Relaxed structures from a DFT study of one In atom on free-standing monolayer 1H-MoTe2 with one Te vacancy in the upper face

They can include metastable forms and reference structures, such as a clean host or a free molecule. Learned potentials proposed many of the starting structures, and made any amorphous part.

A slab (InMo21Te41, net moment 1 μB), relaxed in r2SCAN+rVV10:
63
Lattice="15.928 3.0653 0 -10.6187 12.2614 0 0 0 18" pbc="T T F"
Te -0.001 0.032 7.058
Te -1.778 3.108 7.062
Te 1.776 3.106 7.065
Te 5.309 3.097 7.123
Te 8.846 3.101 7.108
Te 12.376 3.101 7.064
Te -3.543 6.164 7.104
Te -0.002 6.16 7.118
Te 3.54 6.162 7.108
Te 7.077 6.163 7.111
Te 10.617 6.165 7.122
Te -5.313 9.23 7.119
Te -1.771 9.229 7.102
Te 1.768 9.227 7.104
Te 5.306 9.228 7.123
Te 8.845 9.226 7.108
Te -7.068 12.295 7.063
Te -3.54 12.295 7.104
Te 0.001 12.295 7.118
Te 3.533 12.283 7.063
Te 7.081 12.282 7.065
Mo 1.767 1.051 8.829
Mo 14.16 4.12 8.829
Mo 5.306 13.318 8.829
Mo 5.297 1.036 8.899
Mo -3.52 4.119 8.898
Mo -0.002 4.083 8.887
Mo 3.519 4.116 8.9
Mo 7.087 4.125 8.911
Mo 10.63 4.105 8.9
Mo -5.312 7.173 8.905
Mo -1.782 7.19 8.903
Mo 1.778 7.19 8.905
Mo 5.307 7.174 8.911
Mo 8.838 7.19 8.911
Mo 0 10.239 8.903
Mo -7.112 10.268 8.888
Mo -3.532 10.258 8.903
Mo 3.527 10.269 8.899
Mo 7.083 10.268 8.901
Mo -1.781 13.323 8.904
Mo 1.8 13.334 8.887
Te -1.747 3.058 10.687
Te 1.743 3.055 10.686
Te 5.301 3.091 10.689
Te 8.858 3.098 10.705
Te 12.436 3.098 10.686
Te -0.003 6.146 10.679
Te -3.538 6.157 10.702
Te 3.532 6.154 10.705
Te 7.077 6.163 10.713
Te 10.626 6.16 10.688
Te -5.325 9.238 10.679
Te -1.771 9.228 10.704
Te 1.772 9.234 10.703
Te 5.305 9.238 10.689
Te 8.842 9.237 10.705
Te -7.127 12.293 10.688
Te -3.548 12.295 10.703
Te 0.014 12.302 10.678
Te 3.56 12.335 10.687
Te 7.053 12.336 10.686
In -0.002 0.032 10.942

A slab (InMo21Te41, net moment 1 μB), relaxed in r2SCAN+rVV10:
63
Lattice="15.928 3.0653 0 -10.6187 12.2614 0 0 0 18" pbc="T T F"
In 5.269 13.216 5.983
Te -0.025 0.043 8.246
Te -1.795 3.098 8.323
Te 12.354 3.088 8.334
Te 7.136 12.219 8.322
Te -7.076 12.289 8.341
Te 1.784 3.047 8.364
Te 5.311 3.067 8.424
Te 8.837 3.07 8.414
Te -3.541 6.14 8.402
Te 0.001 6.131 8.407
Te 3.538 6.116 8.417
Te 7.079 6.122 8.425
Te 10.611 6.141 8.415
Te -5.282 9.2 8.4
Te -1.76 9.199 8.406
Te 1.766 9.183 8.403
Te 5.308 9.167 8.4
Te 8.854 9.179 8.407
Te 3.503 12.242 8.366
Te -3.544 12.268 8.406
Te -0.025 12.266 8.402
Mo 5.38 13.34 10.018
Mo 1.691 0.948 10.083
Mo 14.19 4.109 10.051
Mo -7.095 10.253 10.144
Mo -0.006 4.038 10.155
Mo -3.518 4.087 10.187
Mo 3.519 4.064 10.202
Mo 7.082 4.084 10.222
Mo 10.629 4.087 10.189
Mo 5.306 7.142 10.213
Mo -5.315 7.153 10.198
Mo -1.775 7.155 10.201
Mo 1.773 7.152 10.206
Mo 8.844 7.158 10.216
Mo -3.528 10.228 10.202
Mo 0.011 10.222 10.2
Mo 3.551 10.213 10.179
Mo 7.071 10.229 10.178
Mo -5.336 13.27 10.193
Mo -1.784 13.289 10.208
Mo 1.764 13.325 10.155
Te 1.704 2.942 11.944
Te 12.497 3.094 11.932
Te 3.626 12.372 11.886
Te 7.033 12.358 11.927
Te -1.723 2.979 11.954
Te 5.289 3.046 12.001
Te 8.873 3.068 12.007
Te -3.538 6.122 11.993
Te -0.001 6.087 11.97
Te 3.524 6.106 12.006
Te 7.077 6.13 12.017
Te 10.64 6.129 11.989
Te -5.337 9.222 11.966
Te -1.761 9.2 11.999
Te 1.789 9.212 11.995
Te 5.309 9.215 11.987
Te 8.833 9.222 11.995
Te -7.198 12.256 11.952
Te -3.562 12.265 12.002
Te 0.026 12.286 11.979

A slab (InMo21Te41, net moment 1 μB), relaxed in r2SCAN+rVV10:
63
Lattice="15.928 3.0653 0 -10.6187 12.2614 0 0 0 18" pbc="T T F"
In 3.329 14.189 5.933
Te 5.295 15.322 8.253
Te 1.785 3.039 8.42
Te -1.78 3.096 8.369
Te 12.388 3.094 8.446
Te 0.007 6.138 8.445
Te -5.297 9.2 8.446
Te 7.098 12.242 8.373
Te -7.091 12.287 8.417
Te -0.01 12.263 8.44
Te 3.559 12.254 8.443
Te 5.311 3.068 8.468
Te 8.835 3.074 8.465
Te -3.54 6.135 8.457
Te 3.544 6.12 8.471
Te 7.081 6.127 8.481
Te 10.606 6.153 8.459
Te -1.765 9.2 8.458
Te 1.77 9.187 8.451
Te 5.316 9.175 8.462
Te 8.845 9.2 8.465
Te -3.545 12.271 8.462
Mo 1.64 0.942 10.139
Mo 14.273 4.127 10.103
Mo 5.394 13.369 10.104
Mo 5.285 1.024 10.247
Mo -3.518 4.071 10.235
Mo -0.001 4.057 10.2
Mo 10.613 4.11 10.241
Mo -1.765 7.149 10.247
Mo -7.105 10.235 10.201
Mo -3.537 10.226 10.25
Mo 0.012 10.227 10.248
Mo 3.548 10.207 10.237
Mo 7.068 10.251 10.24
Mo 1.773 13.289 10.213
Mo 3.527 4.062 10.251
Mo 7.079 4.081 10.273
Mo 5.31 7.146 10.269
Mo -5.311 7.16 10.252
Mo 1.77 7.154 10.253
Mo 8.85 7.166 10.268
Mo -1.765 13.289 10.254
Te 1.701 2.944 11.99
Te -1.704 2.987 12.011
Te 12.521 3.102 11.954
Te -3.532 6.117 12.037
Te 0.004 6.092 12.024
Te 10.641 6.136 12.048
Te -5.337 9.223 12.024
Te -1.763 9.198 12.041
Te 1.783 9.21 12.047
Te 5.309 9.215 12.047
Te 8.835 9.231 12.049
Te -7.21 12.262 11.992
Te -3.557 12.268 12.046
Te 0.029 12.281 12.036
Te 3.63 12.36 11.955
Te 7.038 12.366 12.01
Te 5.29 3.051 12.059
Te 8.875 3.068 12.057
Te 3.523 6.107 12.054
Te 7.083 6.131 12.067

A slab (InMo21Te41, net moment 1 μB), relaxed in r2SCAN+rVV10:
63
Lattice="15.928 3.0653 0 -10.6187 12.2614 0 0 0 18" pbc="T T F"
In -0.056 2.143 5.928
Te -10.594 12.238 8.276
Te 1.787 3.082 8.402
Te 12.4 3.073 8.418
Te -0.015 6.134 8.446
Te 3.512 12.221 8.373
Te 7.053 12.245 8.423
Te -7.074 12.26 8.403
Te -1.792 3.022 8.464
Te 5.328 3.07 8.464
Te 8.858 3.069 8.478
Te -3.56 6.125 8.464
Te 3.545 6.14 8.463
Te 7.075 6.134 8.485
Te 10.597 6.13 8.475
Te -5.321 9.186 8.452
Te -1.789 9.188 8.463
Te 1.756 9.185 8.457
Te 5.3 9.188 8.465
Te 8.836 9.19 8.474
Te -3.551 12.259 8.463
Te -0.022 12.251 8.451
Mo 1.691 1.02 10.108
Mo 5.209 13.345 10.11
Mo 5.283 1.024 10.242
Mo 14.277 3.972 10.152
Mo 0 4.062 10.21
Mo 3.533 4.08 10.24
Mo -7.106 10.227 10.215
Mo 3.527 10.234 10.239
Mo 7.056 10.222 10.249
Mo 1.79 13.285 10.203
Mo 7.084 4.088 10.273
Mo 10.654 4.086 10.256
Mo -5.32 7.149 10.263
Mo -1.783 7.136 10.254
Mo 1.761 7.139 10.252
Mo 12.376 7.138 10.253
Mo 5.294 7.153 10.271
Mo 8.844 7.154 10.279
Mo -3.56 10.213 10.255
Mo -0.009 10.208 10.251
Mo -1.778 13.278 10.259
Te -1.714 2.942 11.987
Te 1.717 2.975 11.997
Te 12.519 3.044 12.008
Te 5.29 3.055 12.048
Te -0.011 6.089 12.031
Te -5.355 9.21 12.04
Te -1.784 9.188 12.047
Te 1.769 9.199 12.042
Te -7.212 12.277 11.98
Te -3.571 12.261 12.047
Te 0.022 12.27 12.026
Te 3.565 12.342 12.013
Te 6.97 12.366 11.964
Te 8.877 3.06 12.056
Te -3.544 6.11 12.056
Te 3.518 6.107 12.054
Te 7.069 6.132 12.072
Te 10.631 6.12 12.065
Te 5.288 9.218 12.052
Te 8.825 9.22 12.063

A slab (InMo21Te41, net moment 1 μB), relaxed in r2SCAN+rVV10:
63
Lattice="15.928 3.0653 0 -10.6187 12.2614 0 0 0 18" pbc="T T F"
In 0.049 2.141 5.928
Te 5.276 15.306 8.279
Te -1.793 3.089 8.396
Te 12.374 3.069 8.404
Te 0.004 6.144 8.448
Te -5.308 9.197 8.45
Te 3.546 12.247 8.417
Te 7.089 12.226 8.375
Te -7.1 12.272 8.413
Te 1.784 3.028 8.462
Te 5.323 3.065 8.474
Te 8.85 3.066 8.473
Te -3.551 6.145 8.452
Te 3.548 6.129 8.472
Te 7.078 6.124 8.483
Te 10.6 6.136 8.463
Te -1.774 9.201 8.461
Te 1.77 9.195 8.46
Te 5.309 9.185 8.469
Te 8.844 9.188 8.464
Te -3.553 12.269 8.469
Te -0.011 12.257 8.455
Mo 1.647 0.912 10.149
Mo 14.228 4.096 10.107
Mo 5.386 13.343 10.109
Mo -3.537 4.088 10.235
Mo -0.01 4.066 10.209
Mo 10.64 4.094 10.246
Mo -1.776 7.147 10.249
Mo -7.118 10.229 10.204
Mo 3.544 10.224 10.243
Mo 7.078 10.242 10.243
Mo 1.783 13.295 10.215
Mo 5.268 1.018 10.252
Mo 3.543 4.074 10.255
Mo 7.085 4.079 10.278
Mo 1.771 7.15 10.257
Mo 5.308 7.146 10.273
Mo -5.316 7.153 10.252
Mo 8.846 7.157 10.27
Mo -3.549 10.221 10.254
Mo 0 10.216 10.255
Mo -1.774 13.283 10.262
Te 1.705 2.944 11.984
Te -1.725 2.985 11.999
Te 12.518 3.084 11.979
Te -3.54 6.119 12.043
Te -0.002 6.097 12.028
Te 10.641 6.131 12.048
Te -5.349 9.215 12.026
Te -1.776 9.195 12.047
Te 5.309 9.217 12.048
Te -7.217 12.245 12.01
Te -3.568 12.264 12.049
Te 0.028 12.275 12.036
Te 3.627 12.36 11.966
Te 7.032 12.351 12.013
Te 5.293 3.049 12.062
Te 8.883 3.063 12.06
Te 3.525 6.11 12.061
Te 7.081 6.129 12.072
Te 1.78 9.21 12.051
Te 8.836 9.22 12.054

A slab (InMo21Te41, net moment 1 μB), relaxed in r2SCAN+rVV10:
63
Lattice="15.928 3.0653 0 -10.6187 12.2614 0 0 0 18" pbc="T T F"
Te 5.144 15.093 6.747
Te 12.179 2.957 6.811
Te 1.862 3.282 6.946
Te -1.637 2.999 7.018
Te 0.009 6.289 6.982
Te -0.089 12.2 7.043
Te 3.486 12.175 6.985
Te 8.79 3.045 7.096
Te -3.515 6.11 7.112
Te 7.105 6.142 7.15
Te 10.654 6.124 7.054
Te 3.597 6.199 7.1
Te -1.833 9.214 7.147
Te 1.792 9.215 7.103
Te 5.367 9.243 7.125
Te 5.331 2.998 7.175
Te -5.337 9.242 7.203
Te 8.877 9.23 7.168
Te -3.669 12.26 7.229
Te 7.126 12.346 7.302
Te -7.456 12.491 7.724
Mo 0.471 1.624 8.569
Mo 13.94 3.747 8.575
Mo -3.453 3.993 8.823
Mo 10.65 4.048 8.816
Mo 0.124 4.33 8.779
Mo 1.734 13.25 8.775
Mo 5.035 13.327 8.823
Mo 7.09 4.085 8.938
Mo 3.661 4.166 8.903
Mo -1.727 7.133 8.896
Mo 8.929 7.138 8.91
Mo 1.766 7.175 8.882
Mo 5.323 7.216 8.924
Mo 0.001 10.212 8.889
Mo 3.565 10.259 8.901
Mo -1.759 13.261 8.9
Mo -5.242 7.144 8.956
Mo -3.56 10.202 9.009
Mo 7.082 10.202 8.975
Mo 5.347 1.087 9.134
Mo -6.927 10.151 9.17
In -9.241 12.064 10.318
Te -1.507 2.765 10.394
Te 1.836 3.037 10.527
Te 12.428 2.983 10.614
Te 10.735 6.066 10.648
Te 8.911 3.069 10.671
Te -3.442 5.996 10.673
Te 0.035 6.158 10.727
Te 3.548 6.186 10.704
Te 7.126 6.162 10.696
Te -1.722 9.162 10.716
Te 1.79 9.215 10.68
Te 5.296 9.215 10.748
Te 8.904 9.169 10.729
Te 0.03 12.255 10.658
Te 3.442 12.323 10.701
Te 5.354 3.172 10.81
Te 6.965 12.248 10.781
Te -3.413 12.261 10.8
Te -5.18 9.056 10.889
Te -6.674 12.131 11.253

A slab (InMo21Te41, net moment 1 μB), relaxed in r2SCAN+rVV10:
63
Lattice="15.928 3.0653 0 -10.6187 12.2614 0 0 0 18" pbc="T T F"
Te -10.526 12.216 5.606
In 5.31 15.322 8.151
Te -1.711 2.952 8.79
Te 1.753 3.005 8.773
Te 5.32 3.071 8.798
Te 8.889 3.075 8.809
Te 12.514 3.073 8.792
Te -3.535 6.103 8.803
Te 0.001 6.125 8.777
Te 3.54 6.112 8.803
Te 7.089 6.135 8.809
Te 10.636 6.13 8.797
Te -5.338 9.203 8.781
Te -1.783 9.198 8.795
Te 1.776 9.205 8.797
Te 5.301 9.196 8.796
Te 8.823 9.222 8.81
Te -7.203 12.303 8.808
Te -3.575 12.273 8.801
Te -0.006 12.267 8.778
Te 3.568 12.307 8.764
Te 6.969 12.352 8.814
Mo 1.454 0.954 10.54
Mo 14.527 3.87 10.521
Mo 5.181 13.598 10.537
Mo 5.256 1.043 10.59
Mo 0.014 4.055 10.557
Mo 3.532 4.053 10.591
Mo 7.097 4.089 10.601
Mo 10.696 4.093 10.589
Mo -1.763 7.141 10.582
Mo 1.767 7.144 10.587
Mo 12.427 7.093 10.586
Mo -5.316 7.161 10.589
Mo 5.306 7.152 10.601
Mo 8.861 7.162 10.6
Mo -7.126 10.243 10.561
Mo -3.569 10.22 10.584
Mo -0.001 10.229 10.582
Mo 3.555 10.248 10.587
Mo 7.027 10.257 10.594
Mo -1.77 13.281 10.588
Mo 1.797 13.285 10.558
Te -1.673 2.902 12.328
Te 1.723 2.961 12.348
Te 12.582 3.069 12.326
Te -7.255 12.289 12.323
Te 6.95 12.41 12.317
Te 5.31 3.061 12.393
Te 8.903 3.067 12.379
Te -3.529 6.101 12.368
Te -0.002 6.1 12.372
Te 3.527 6.108 12.384
Te 7.09 6.136 12.394
Te 10.653 6.124 12.388
Te -5.356 9.217 12.373
Te -1.781 9.198 12.372
Te 1.773 9.208 12.373
Te 5.296 9.21 12.394
Te 8.825 9.235 12.38
Te -3.575 12.269 12.372
Te 0.017 12.275 12.372
Te 3.59 12.353 12.354

A slab (InMo21Te41, net moment 1 μB), relaxed in r2SCAN+rVV10:
63
Lattice="15.928 3.0653 0 -10.6187 12.2614 0 0 0 18" pbc="T T F"
In -10.286 12.053 6.645
Te 8.772 2.963 7.581
Te 1.803 3.163 7.566
Te -3.51 6.24 7.581
Te -1.774 9.211 7.644
Te -3.571 12.218 7.638
Te 3.5 12.203 7.576
Te 7.063 12.231 7.602
Te -7.123 12.281 7.597
Te 12.369 2.873 7.671
Te 5.312 3.039 7.717
Te -1.621 3.18 7.676
Te 7.184 6.094 7.665
Te 0.038 6.226 7.679
Te 3.6 6.159 7.661
Te 8.928 9.122 7.654
Te -5.366 9.211 7.724
Te 1.793 9.209 7.653
Te 5.374 9.183 7.712
Te -0.063 12.2 7.668
Te 10.844 5.992 7.798
Mo 1.946 1.251 9.449
Mo -7.217 10.284 9.448
Mo 5.242 13.017 9.45
Mo 10.471 3.759 9.475
Mo 3.518 4.121 9.456
Mo 7.146 4.054 9.462
Mo 0.18 4.203 9.471
Mo -3.351 4.375 9.475
Mo 12.925 4.795 9.504
Mo -5.278 7.102 9.462
Mo 5.398 7.101 9.458
Mo 8.953 7.1 9.468
Mo -1.796 7.21 9.466
Mo 1.833 7.21 9.461
Mo -3.523 10.227 9.461
Mo -0.016 10.177 9.464
Mo 3.542 10.232 9.457
Mo 7.205 10.215 9.457
Mo 1.755 13.074 9.472
Mo -5.325 13.185 9.459
Mo -1.848 13.251 9.468
Te 15.454 3.343 9.679
Te 5.305 3.035 11.199
Te 10.835 5.996 11.159
Te -5.38 9.22 11.188
Te 5.375 9.187 11.203
Te 12.321 2.852 11.309
Te -1.624 3.233 11.301
Te 1.822 3.151 11.341
Te 7.176 6.095 11.261
Te 0.046 6.233 11.253
Te 3.601 6.155 11.256
Te 8.918 9.134 11.271
Te -1.778 9.214 11.284
Te 1.8 9.211 11.267
Te -3.585 12.217 11.287
Te -0.066 12.193 11.269
Te 3.523 12.193 11.333
Te 7.051 12.245 11.29
Te -7.145 12.285 11.294
Te 8.757 2.961 11.355
Te -3.516 6.254 11.354

A slab (InMo21Te41, net moment 1 μB), relaxed in r2SCAN+rVV10:
63
Lattice="15.928 3.0653 0 -10.6187 12.2614 0 0 0 18" pbc="T T F"
Te 5.067 15.149 6.934
Te 12.257 3.033 7.156
Te 3.45 12.174 7.151
Te -1.761 3.012 7.308
Te 8.748 3.046 7.336
Te -3.557 6.067 7.328
Te 10.577 6.097 7.347
Te -0.019 6.201 7.309
Te 3.501 6.281 7.259
Te -1.814 9.149 7.314
Te 1.707 9.209 7.301
Te 5.28 9.203 7.345
Te 8.825 9.156 7.343
Te -3.499 12.171 7.258
Te -0.059 12.237 7.309
Te 7.053 12.209 7.265
Te 1.689 3.171 7.39
Te 7.013 6.098 7.355
Te -5.327 9.15 7.373
Te -7.117 12.202 7.407
Te 5.133 2.996 7.512
Mo 14.04 3.865 8.922
Mo 5.135 13.174 8.933
Mo 1.795 13.299 9.011
Mo 10.593 4.009 9.102
Mo -0.082 4.227 9.133
Mo -5.308 7.077 9.137
Mo -1.801 7.131 9.128
Mo 8.788 7.117 9.141
Mo 12.386 7.082 9.112
Mo 1.756 7.22 9.144
Mo 5.259 7.166 9.146
Mo -7.157 10.103 9.146
Mo -3.516 10.201 9.143
Mo -0.051 10.186 9.107
Mo 7.054 10.228 9.115
Mo 3.459 10.252 9.095
Mo -1.825 13.258 9.119
Mo 7.027 4.077 9.166
Mo 3.401 4.477 9.193
Mo -5.106 13.009 9.193
Mo 3.146 1.886 9.279
In 0.937 0.293 9.579
Te -1.723 2.843 10.813
Te 0.03 12.277 10.845
Te 5.183 3.017 10.901
Te 8.818 3.037 10.924
Te 12.421 2.995 10.877
Te -3.542 6.038 10.927
Te 10.604 6.07 10.898
Te -5.321 9.125 10.915
Te -1.784 9.155 10.936
Te 5.265 9.249 10.899
Te 8.81 9.178 10.925
Te 1.722 9.264 10.929
Te 3.503 12.331 10.873
Te 6.916 12.298 10.879
Te 1.678 3.322 11.035
Te 7.027 6.12 10.95
Te -0.04 6.21 10.963
Te -6.954 12.114 11.044
Te -3.409 12.162 11.045
Te 3.511 6.342 11.066

A slab (InMo21Te41, net moment 1 μB), relaxed in r2SCAN+rVV10:
63
Lattice="15.928 3.0653 0 -10.6187 12.2614 0 0 0 18" pbc="T T F"
Te -10.341 12.14 6.933
Te -6.956 12.228 7.152
Te 7.175 12.164 7.155
Te 5.318 3.038 7.347
Te 8.738 2.958 7.259
Te 1.827 3.068 7.266
Te 3.585 6.131 7.344
Te -3.482 6.214 7.258
Te 8.916 9.12 7.337
Te -5.257 9.159 7.31
Te -1.707 9.182 7.315
Te 1.834 9.214 7.329
Te 5.359 9.179 7.348
Te -3.518 12.202 7.303
Te -0.053 12.21 7.307
Te 3.58 12.299 7.31
Te 12.339 2.943 7.39
Te -1.701 3.065 7.405
Te 0.049 6.138 7.374
Te 7.14 6.091 7.355
Te 10.766 6.015 7.512
Mo 1.953 0.925 8.934
Mo 5.564 13.293 8.922
Mo -7.104 10.233 9.011
Mo 7.093 4.038 9.147
Mo 0.137 4.076 9.146
Mo 3.542 4.061 9.117
Mo -5.26 7.119 9.12
Mo 5.37 7.119 9.142
Mo -1.767 7.182 9.143
Mo 1.834 7.192 9.138
Mo -3.486 10.19 9.108
Mo 0.034 10.203 9.129
Mo 7.159 10.237 9.103
Mo 3.602 10.253 9.113
Mo 1.683 13.143 9.132
Mo -5.297 13.198 9.097
Mo -1.82 13.239 9.144
Mo 10.35 3.774 9.193
Mo -3.404 4.402 9.193
Mo 8.883 7.113 9.167
Mo 12.721 4.849 9.279
In 15.206 3.732 9.577
Te -5.338 9.216 10.846
Te 3.709 12.419 10.81
Te 1.819 2.905 10.879
Te 5.285 3.002 10.9
Te 10.724 6.047 10.901
Te 3.574 6.107 10.927
Te 0.067 6.156 10.915
Te -1.726 9.205 10.937
Te 1.851 9.242 10.928
Te 5.369 9.216 10.898
Te 8.889 9.185 10.924
Te -7.119 12.195 10.874
Te -3.573 12.188 10.93
Te 7.124 12.327 10.879
Te 12.212 2.858 11.033
Te -1.706 3.248 11.044
Te 7.114 6.092 10.952
Te -3.52 6.295 11.046
Te -0.049 12.187 10.966
Te 8.682 2.937 11.067
